Relaxed structures: Al5As3Se3

One point defect at a time was put into Al5As3Se3: As interstitial; H interstitial. The perfect cell has 33 atoms. Its lattice was held, and the atoms relaxed.

A neutral As interstitial in Al5As3Se3 (Pm), 33-atom cell, spin-polarized, relaxed in r2SCAN (VASP):
34
Lattice="-3.9508 0 -5.6597 7.9015 0 -5.6597 0 -11.8382 0" pbc="T T T"
As 1.932 -11.79 -9.857
Se 1.944 -7.773 -9.772
Se 1.943 -3.969 -9.771
Al 5.88 -9.792 -8.492
Al 5.879 -1.951 -8.492
Al 1.936 -9.791 -8.446
Al 1.935 -1.951 -8.446
As 6.45 -5.87 -7.112
As -0.041 -9.757 -7.017
As 3.921 -9.753 -7.028
As -0.041 -1.985 -7.017
As 3.921 -1.989 -7.027
Se 0.281 -5.871 -6.912
Se 3.702 -5.871 -6.862
Al 7.756 -7.665 -5.807
Al 7.753 -4.077 -5.807
Al 3.918 -11.79 -5.652
Al 7.844 -11.79 -5.653
Al -0.047 -11.79 -5.64
Al -0.052 -7.766 -5.571
Al -0.053 -3.976 -5.571
Al 3.904 -7.806 -5.53
Al 3.904 -3.936 -5.529
As -2.036 -11.79 -4.226
As 1.942 -11.79 -4.216
Se -2.082 -7.823 -4.199
Se -2.084 -3.919 -4.199
Se 1.927 -7.804 -4.1
Se 1.926 -3.937 -4.1
Al 1.934 -9.817 -2.784
Al 1.933 -1.925 -2.784
As -0.061 -9.771 -1.399
As -0.061 -1.971 -1.399
Se 1.109 -5.872 -1.232

A neutral As interstitial in Al5As3Se3 (Pm), 33-atom cell, spin-polarized, relaxed in PBEsol (GPAW):
34
Lattice="-3.9454 0 -5.6419 7.8902 0 -5.6415 0 -11.8169 0" pbc="T T T"
As 1.927 -11.769 -9.82
Se 1.942 -7.708 -9.707
Se 1.942 -4.013 -9.706
Al 5.874 -9.755 -8.467
Al 5.874 -1.967 -8.467
Al 1.927 -9.758 -8.42
Al 1.927 -1.962 -8.419
As 6.454 -5.86 -7.156
As -0.052 -9.73 -6.991
As 3.916 -9.726 -7.002
As -0.052 -1.991 -6.991
As 3.916 -1.994 -7.001
Se 0.311 -5.86 -6.945
Se 3.72 -5.86 -6.885
Al 7.735 -7.609 -5.793
Al 7.734 -4.111 -5.793
Al -0.06 -11.769 -5.624
Al 3.911 -11.769 -5.637
Al 7.829 -11.769 -5.642
Al 3.91 -7.786 -5.501
Al -0.069 -7.741 -5.548
Al -0.069 -3.98 -5.548
Al 3.909 -3.935 -5.5
As -2.042 -11.769 -4.204
As 1.932 -11.769 -4.205
Se -2.097 -7.749 -4.16
Se -2.097 -3.974 -4.159
Se 1.918 -7.734 -4.071
Se 1.918 -3.986 -4.071
Al 1.921 -9.781 -2.784
Al 1.92 -1.939 -2.784
As -0.062 -9.735 -1.381
As -0.063 -1.986 -1.381
Se 1.194 -5.86 -1.254

A neutral H interstitial in Al5As3Se3 (Pm), 33-atom cell, relaxed in r2SCAN (VASP):
34
Lattice="-3.9508 0 -5.6597 7.9015 0 -5.6597 0 -11.8382 0" pbc="T T T"
Al 3.941 -11.801 -11.306
Al 3.94 -7.903 -11.16
Al 3.94 -3.86 -11.16
As 1.973 -11.801 -9.874
Se 1.964 -7.766 -9.752
Se 1.964 -3.997 -9.752
Al 5.903 -9.824 -8.458
Al 5.903 -1.939 -8.458
Al 1.968 -9.822 -8.449
Al 1.968 -1.941 -8.449
As -0.014 -9.768 -7.038
As 3.943 -9.768 -7.022
Se -0.103 -5.881 -6.969
As -0.014 -1.995 -7.038
As 3.943 -1.995 -7.022
Se 4.071 -5.881 -6.941
H 6.317 -5.881 -6.932
Al -0.012 -11.801 -5.657
Al 3.945 -11.801 -5.64
Al -0.005 -7.777 -5.612
Al 3.94 -7.795 -5.571
Al -0.005 -3.986 -5.612
Al 3.94 -3.968 -5.571
As -1.981 -11.801 -4.221
As 1.963 -11.801 -4.224
Se -1.971 -7.772 -4.112
Se 1.958 -7.759 -4.131
Se -1.971 -3.99 -4.112
Se 1.958 -4.004 -4.131
Al 1.974 -9.808 -2.82
Al 1.974 -1.955 -2.82
As -0.004 -9.779 -1.391
As -0.004 -1.984 -1.391
Se -0.038 -5.881 -1.234

A neutral H interstitial in Al5As3Se3 (Pm), 33-atom cell, relaxed in PBEsol (GPAW):
34
Lattice="-3.9454 0 -5.6419 7.8902 0 -5.6415 0 -11.8169 0" pbc="T T T"
Al 3.928 -7.848 -11.131
Al 3.928 -3.893 -11.131
As 1.979 -11.779 -9.843
Se 1.965 -7.694 -9.678
Se 1.965 -4.048 -9.678
Al 1.967 -9.788 -8.427
Al 5.897 -9.784 -8.445
Al 1.967 -1.954 -8.427
Al 5.897 -1.957 -8.445
As -0.012 -9.734 -7.009
As 3.942 -9.735 -6.993
Se -0.079 -5.871 -7.004
Se 4.122 -5.871 -6.959
As -0.012 -2.007 -7.009
As 3.942 -2.006 -6.993
H 6.186 -5.871 -6.9
Al -0.009 -11.779 -5.654
Al 3.946 -11.779 -5.635
Al -0.004 -7.736 -5.589
Al -0.004 -4.005 -5.589
Al 3.945 -7.767 -5.535
Al 3.945 -3.975 -5.535
As -1.977 -11.779 -4.213
As 1.965 -11.779 -4.213
Se -1.97 -7.698 -4.075
Se 1.958 -7.682 -4.086
Se 1.958 -4.06 -4.086
Se -1.97 -4.044 -4.075
Al 1.975 -9.77 -2.821
Al 1.975 -1.972 -2.821
As -0.003 -9.743 -1.386
As -0.003 -1.999 -1.386
Se -0.086 -5.871 -1.282
Al -0.006 -11.779 -0.012
